Relaxed crystal structures

LaOBr (P4/nmm), relaxed in vdW-DF3-opt2:
{"group": "P4/nmm", "origin": 2, "cell": {"a": 4.136, "c": 7.385}, "sites": [["La", "2c", 0.25, 0.25, 0.1622], ["O", "2a", 0.75, 0.25, 0], ["Br", "2c", 0.25, 0.25, 0.6362]]}

AcOBr (P4/nmm), relaxed in vdW-DF3-opt2:
{"group": "P4/nmm", "origin": 2, "cell": {"a": 4.285, "c": 7.476}, "sites": [["Ac", "2c", 0.25, 0.25, 0.1671], ["O", "2a", 0.75, 0.25, 0], ["Br", "2c", 0.25, 0.25, 0.6338]]}

LaOI (P4/nmm), relaxed in vdW-DF3-opt2:
{"group": "P4/nmm", "origin": 2, "cell": {"a": 4.142, "c": 9.044}, "sites": [["La", "2c", 0.25, 0.25, 0.1313], ["O", "2a", 0.75, 0.25, 0], ["I", "2c", 0.25, 0.25, 0.6634]]}

LaSBr (P21/c), relaxed in vdW-DF3-opt2:
{"group": "P2_1/c", "cell": {"a": 7.07, "b": 7.169, "c": 6.94, "beta": 98.81}, "sites": [["La", "4e", 0.3144, 0.0339, 0.2126], ["S", "4e", 0.4491, 0.7584, 0.4928], ["Br", "4e", 0.0928, 0.3972, 0.2751]]}

LaOBr (R-3m), relaxed in vdW-DF3-opt2:
{"group": "R-3m", "cell": {"a": 4.076, "c": 30.075}, "sites": [["La", "6c", 0, 0, 0.3836], ["O", "6c", 0, 0, 0.304], ["Br", "6c", 0, 0, 0.1158]]}
